Relaxed structures from a DFT study of gaseous Si(OH)(OMe)3; name: hydroxytrimethoxysilane

They can include metastable forms and fragments. An ion may have rearranged or come apart. Learned potentials proposed many of the starting structures.

The neutral form of Si(OH)(OMe)3 (3 C, 10 H, 4 O and 1 Si atoms, singlet), relaxed in ωB97X-D3(BJ):
18
pbc="F F F"
Si 0.169 -0.183 -0.471
O 1.405 -0.414 -1.519
H 1.25 -1.038 -2.234
C -0.727 2.24 -1.163
O -0.972 0.851 -0.997
H -0.425 2.704 -0.21
H -1.655 2.714 -1.514
H 0.065 2.418 -1.91
C -1.743 -1.768 0.508
O -0.547 -1.63 -0.245
H -2.014 -2.834 0.533
H -2.567 -1.199 0.049
H -1.604 -1.415 1.544
C 1.918 -0.116 1.547
O 0.803 0.461 0.884
H 2.157 0.503 2.425
H 2.797 -0.154 0.885
H 1.691 -1.14 1.89

The cation of Si(OH)(OMe)3 (3 C, 10 H, 4 O and 1 Si atoms, charge +1, doublet), relaxed in ωB97X-D3(BJ):
18
pbc="F F F"
Si 0.253 -0.158 -0.436
O 1.135 0.827 -1.342
H 1.514 0.564 -2.189
C -1.443 2.109 -0.37
O -1.243 0.76 -0.14
H -1.891 2.547 0.545
H -2.28 2.156 -1.11
H -0.551 2.63 -0.743
C -0.793 -2.696 -0.622
O -0.236 -1.477 -1.154
H -0.389 -3.529 -1.212
H -1.885 -2.662 -0.73
H -0.519 -2.818 0.435
C 1.719 0.389 1.844
O 0.682 -0.265 1.094
H 1.251 0.951 2.664
H 2.303 1.063 1.201
H 2.372 -0.389 2.264
